Relaxed point defects in LaSrCaZnCu2Si3 (C2/m)

Each is one defect in a periodic cell, named by the atoms that it adds and removes. Nearby atoms may have rearranged, and its site needn't be the most stable one. Unless it was free, the lattice is the bulk crystal's, which may come from another functional.

One Sr vacancy (Ca6Cu12La6Si18Sr5Zn6), relaxed in r2SCAN:
53
Lattice="-3.6236 6.2218 8.7055 3.6236 6.2218 -8.7055 0.0334 0 -26.1218" pbc="T T T"
La 3.628 6.237 -30.464
Cu 1.227 2.103 -28.371
Zn 1.163 6.152 -28.321
Cu 1.235 10.363 -28.35
La 3.598 6.188 -26.113
Si 1.215 2.118 -23.856
Cu 2.424 4.143 -23.867
Si 1.303 6.23 -23.85
Si 1.214 10.355 -23.892
Ca 0.025 4.107 -21.758
Ca 0.02 8.324 -21.782
Zn 1.189 6.228 -19.652
Si -1.147 10.324 -19.703
Cu 1.233 10.358 -19.676
Si -1.17 2.092 -19.619
Cu 1.224 2.078 -19.637
Si -1.239 6.225 -19.618
Sr 0.016 4.12 -17.405
Sr -0.021 8.355 -17.416
Cu -1.188 2.093 -15.154
Si 1.201 2.102 -15.186
Si 1.288 6.222 -15.208
Si 1.211 10.339 -15.197
Zn -1.147 6.238 -15.141
Ca 0.017 4.117 -13.061
Ca 0.017 8.346 -13.061
La 0.017 12.424 -13.061
Cu 1.222 2.093 -10.968
Zn 1.18 6.238 -10.981
Si -1.167 2.102 -10.936
Si -1.254 6.222 -10.914
Si -1.178 10.339 -10.924
Sr 0.018 4.12 -8.717
Sr 0.054 8.355 -8.706
Cu -1.191 2.078 -6.485
Si 1.203 2.092 -6.503
Zn -1.156 6.228 -6.47
Si 1.272 6.225 -6.504
Si 1.18 10.324 -6.419
Cu -1.199 10.358 -6.445
Ca 0.009 4.107 -4.364
Ca 0.013 8.324 -4.34
Si -1.182 2.118 -2.266
Cu -2.39 4.143 -2.254
Si -1.27 6.23 -2.272
Si -1.18 10.355 -2.23
La 0 0.105 0
La -3.564 6.188 -0.009
Sr 0 8.305 0
Cu -1.194 2.103 2.249
Zn -1.13 6.152 2.199
Cu -1.201 10.363 2.228
La -3.594 6.237 4.342

One Ca vacancy (Ca5Cu12La6Si18Sr6Zn6), relaxed in r2SCAN:
53
Lattice="-3.6236 6.2218 8.7055 3.6236 6.2218 -8.7055 0.0334 0 -26.1218" pbc="T T T"
Cu 1.237 2.101 -28.361
Zn 1.199 6.237 -28.355
La 0.032 0.011 -26.115
Sr 0.036 4.119 -26.121
Si 1.32 6.248 -23.958
Si 1.23 2.108 -23.914
Cu 2.434 4.143 -23.887
Si 1.211 10.353 -23.871
La 0.028 0.08 -21.768
La 3.607 6.195 -21.77
Ca 0.028 8.329 -21.768
Cu 1.216 2.104 -19.658
Zn 1.144 6.159 -19.722
Si -1.156 10.353 -19.666
Cu 1.226 10.364 -19.688
Si -1.174 2.108 -19.622
Cu -2.378 4.143 -19.649
Si -1.264 6.248 -19.578
La 0.024 0.011 -17.421
Sr 0.02 4.119 -17.415
Sr 0.039 8.337 -17.422
Cu -1.182 2.101 -15.175
Si 1.207 2.099 -15.166
Cu 2.421 4.137 -15.175
Zn -1.143 6.237 -15.181
Si 1.288 6.225 -15.181
Si 1.218 10.34 -15.169
Ca 0.012 4.116 -13.076
Ca -0.007 8.349 -13.062
Si -1.177 2.099 -10.966
Cu 1.212 2.078 -10.977
Zn 1.179 6.225 -10.986
Si -1.246 6.22 -10.94
Si -1.146 10.33 -10.899
Sr 0.011 4.107 -8.707
Sr 0.011 8.31 -8.707
La 0.011 12.436 -8.707
Si 1.268 6.22 -6.474
Si 1.168 10.33 -6.515
Cu -1.19 2.078 -6.437
Si 1.199 2.099 -6.449
Zn -1.157 6.225 -6.429
Ca 0.029 8.349 -4.353
Ca 0.01 4.116 -4.339
Si -1.185 2.099 -2.249
Cu -2.399 4.137 -2.239
Si -1.266 6.225 -2.234
Si -1.196 10.34 -2.246
Sr -0.017 8.337 0.008
Cu -1.194 2.104 2.244
Zn -1.122 6.159 2.307
Cu -1.204 10.364 2.273
La -3.585 6.195 4.356

One La vacancy (Ca6Cu12La5Si18Sr6Zn6), relaxed in r2SCAN:
53
Lattice="-3.6236 6.2218 8.7055 3.6236 6.2218 -8.7055 0.0334 0 -26.1218" pbc="T T T"
Cu 1.234 2.074 -28.431
Cu 1.234 10.369 -28.431
Zn 1.193 6.222 -28.347
Si 1.302 6.222 -23.927
Si 1.221 2.142 -23.758
Si 1.221 10.302 -23.758
Ca 0.013 4.116 -21.753
Ca 0.013 8.328 -21.753
Si -1.232 6.222 -19.736
Zn 1.187 6.222 -19.666
Si -1.162 2.101 -19.628
Si -1.162 10.342 -19.628
Sr -0.05 4.151 -17.417
La 3.626 6.222 -17.39
Sr -0.05 8.292 -17.417
Cu -1.181 2.076 -15.158
Si 1.199 2.1 -15.209
Cu 2.419 4.136 -15.191
Zn -1.206 6.222 -15.153
Si 1.259 6.222 -15.218
Cu 2.419 8.308 -15.191
Si 1.199 10.343 -15.209
Cu -1.181 10.367 -15.158
La 0.017 0 -13.061
Ca 0.017 4.119 -13.061
La -3.591 6.222 -13.061
La 3.624 6.222 -13.061
Ca 0.017 8.325 -13.061
Cu 1.215 2.076 -10.964
Zn 1.239 6.222 -10.969
Cu 1.215 10.367 -10.964
Si -1.166 2.1 -10.913
Cu -2.385 4.136 -10.931
Si -1.226 6.222 -10.904
Cu -2.385 8.308 -10.931
Si -1.166 10.343 -10.913
Sr 0.083 4.151 -8.704
La -3.593 6.222 -8.732
Sr 0.083 8.292 -8.704
Si 1.195 2.101 -6.493
Zn -1.153 6.222 -6.456
Si 1.195 10.342 -6.493
Si 1.265 6.222 -6.386
Ca 0.02 4.116 -4.369
Ca 0.02 8.328 -4.369
Si -1.188 2.142 -2.364
Si -1.188 10.302 -2.364
Si -1.268 6.222 -2.195
Sr 0 4.013 0
Sr 0 8.431 0
Zn -1.159 6.222 2.225
Cu -1.201 2.074 2.31
Cu -1.201 10.369 2.31

One Cu vacancy (Ca6Cu11La6Si18Sr6Zn6), relaxed in r2SCAN:
53
Lattice="-3.6236 6.2218 8.7055 3.6236 6.2218 -8.7055 0.0334 0 -26.1218" pbc="T T T"
Cu 1.237 2.081 -28.353
Zn 1.19 6.223 -28.354
Cu 1.243 10.361 -28.384
Sr 0.057 4.113 -26.071
Si 1.133 1.954 -23.891
Si 1.245 6.33 -23.904
Si 1.201 10.326 -23.879
Ca 0.048 4.102 -21.803
Ca 0.016 8.338 -21.746
La 0.027 12.423 -21.732
Cu 1.224 2.076 -19.666
Zn 1.184 6.221 -19.675
Si -1.163 2.104 -19.649
Si -1.235 6.223 -19.634
Si -1.164 10.338 -19.6
Cu 1.23 10.354 -19.639
Sr 0.025 4.111 -17.416
La 3.627 6.214 -17.409
Sr 0.008 8.353 -17.355
La 0.017 12.43 -17.37
Cu -1.168 2.102 -15.164
Si 1.221 2.115 -15.177
Zn -1.138 6.197 -15.152
Si 1.283 6.213 -15.194
Ca 0.021 4.101 -13.06
La 3.625 6.219 -13.065
Ca 0 8.355 -13.106
La -0.01 12.392 -13.121
Cu 1.208 2.071 -10.977
Zn 1.172 6.23 -10.979
Si -1.177 10.336 -10.979
Cu 1.212 10.357 -10.966
Si -1.173 2.091 -10.942
Si -1.247 6.222 -10.918
Sr 0.032 4.116 -8.725
Sr 0.013 8.335 -8.709
Cu -1.195 2.083 -6.456
Si 1.195 2.123 -6.464
Si -2.288 4.145 -6.47
Si 1.29 6.213 -6.481
Si 1.183 10.347 -6.469
Cu -1.193 10.365 -6.456
Zn -1.13 6.248 -6.448
Cu 2.397 8.308 -6.448
Ca 0.004 8.336 -4.352
Ca 0.019 4.113 -4.331
Si -1.187 10.339 -2.251
Si -1.185 2.108 -2.234
Si -1.274 6.216 -2.223
Sr -0.018 8.341 -0.018
La 0 12.432 -0.023
Zn -1.172 6.226 2.258
Cu -1.205 10.362 2.254

One Zn vacancy (Ca6Cu12La6Si18Sr6Zn5), relaxed in r2SCAN:
53
Lattice="-3.6236 6.2218 8.7055 3.6236 6.2218 -8.7055 0.0334 0 -26.1218" pbc="T T T"
Zn 1.227 6.222 -28.414
Cu 1.244 2.088 -28.346
Cu 1.244 10.355 -28.346
Si 1.132 2.215 -23.89
Cu 2.436 4.147 -23.876
Si 1.267 6.222 -23.901
Cu 2.436 8.297 -23.876
Si 1.132 10.229 -23.89
La 3.632 6.222 -21.772
Ca 0.018 4.125 -21.737
Ca 0.018 8.319 -21.737
Cu 1.232 2.082 -19.662
Cu 1.232 10.361 -19.662
Si -1.145 2.097 -19.647
Si -1.235 6.222 -19.586
Zn 1.191 6.222 -19.645
Si -1.145 10.347 -19.647
Sr -0.007 4.155 -17.341
La -3.558 6.222 -17.349
Sr -0.007 8.288 -17.341
Si 1.208 2.09 -15.175
Si 1.44 6.222 -15.198
Si 1.208 10.353 -15.175
Ca -0.009 4.153 -13.117
La -3.506 6.222 -13.142
Ca -0.009 8.291 -13.117
Cu 1.212 2.09 -10.981
Si -1.243 6.222 -10.954
Zn 1.186 6.222 -10.958
Cu 1.212 10.353 -10.981
Si -1.175 2.107 -10.942
Si -1.175 10.336 -10.942
Sr 0.009 4.117 -8.707
La -3.595 6.222 -8.708
Sr 0.009 8.327 -8.707
Cu -1.187 2.099 -6.452
Si 1.2 2.088 -6.47
Cu 2.385 4.134 -6.456
Si 1.253 6.222 -6.48
Cu 2.385 8.309 -6.456
Cu -1.187 10.344 -6.452
Si 1.2 10.356 -6.47
Zn -1.157 6.222 -6.441
Ca 0.008 4.112 -4.353
Ca 0.008 8.332 -4.353
Si -1.255 6.222 -2.251
Si -1.184 2.103 -2.237
Si -1.184 10.341 -2.237
Sr -0.015 4.144 -0.037
La -3.598 6.222 -0.036
Sr -0.015 8.3 -0.037
Zn -1.178 6.222 2.254
La -3.602 6.222 4.396

One Si vacancy (Ca6Cu12La6Si17Sr6Zn6), relaxed in r2SCAN:
53
Lattice="-3.6236 6.2218 8.7055 3.6236 6.2218 -8.7055 0.0334 0 -26.1218" pbc="T T T"
Cu 1.239 2.084 -28.363
Zn 1.194 6.218 -28.377
Cu 1.238 10.362 -28.355
Si 1.212 2.05 -23.868
Cu 2.194 4.143 -23.862
Si 1.294 6.275 -23.909
Si 1.218 10.337 -23.887
La 3.606 6.258 -21.776
La 0.033 12.423 -21.756
Ca -0.003 4.104 -21.738
Ca 0.029 8.343 -21.749
Cu 1.23 2.08 -19.664
Zn 1.184 6.224 -19.664
Si -1.165 2.098 -19.633
Si -1.231 6.232 -19.616
Si -1.153 10.338 -19.602
Cu 1.228 10.361 -19.597
La -0.016 0.077 -17.452
Sr 0.024 4.123 -17.423
Sr 0.02 8.338 -17.355
Cu -1.183 2.11 -15.165
Si 1.195 2.11 -15.178
Zn -1.158 6.191 -15.159
Si 1.245 6.185 -15.196
Ca -0.011 8.289 -13.069
Ca 0.008 4.11 -13.048
Cu 1.214 2.08 -10.963
Zn 1.176 6.218 -10.962
Si -1.167 10.338 -10.993
Cu 1.214 10.36 -11.044
Si -1.175 2.107 -10.91
Si -1.246 6.212 -10.884
Sr 0.028 4.115 -8.671
Sr 0.023 8.339 -8.724
Si 1.283 6.215 -6.476
Si 1.197 10.339 -6.477
Cu -1.189 10.352 -6.464
Cu -1.06 1.867 -6.439
Zn -1.133 6.27 -6.448
Ca 0.068 4.104 -4.359
Ca 0.016 8.346 -4.342
La 0.021 12.413 -4.329
Si -1.189 2.111 -2.297
Si -1.261 6.21 -2.288
Si -1.195 10.34 -2.228
Sr -0.022 4.105 -0.023
La -3.597 6.198 -0.028
Sr -0.01 8.331 -0.015
La 0.001 12.436 -0.007
Si -2.37 8.336 2.235
Cu -1.204 2.086 2.256
Zn -1.16 6.205 2.25
Cu -1.18 10.369 2.251
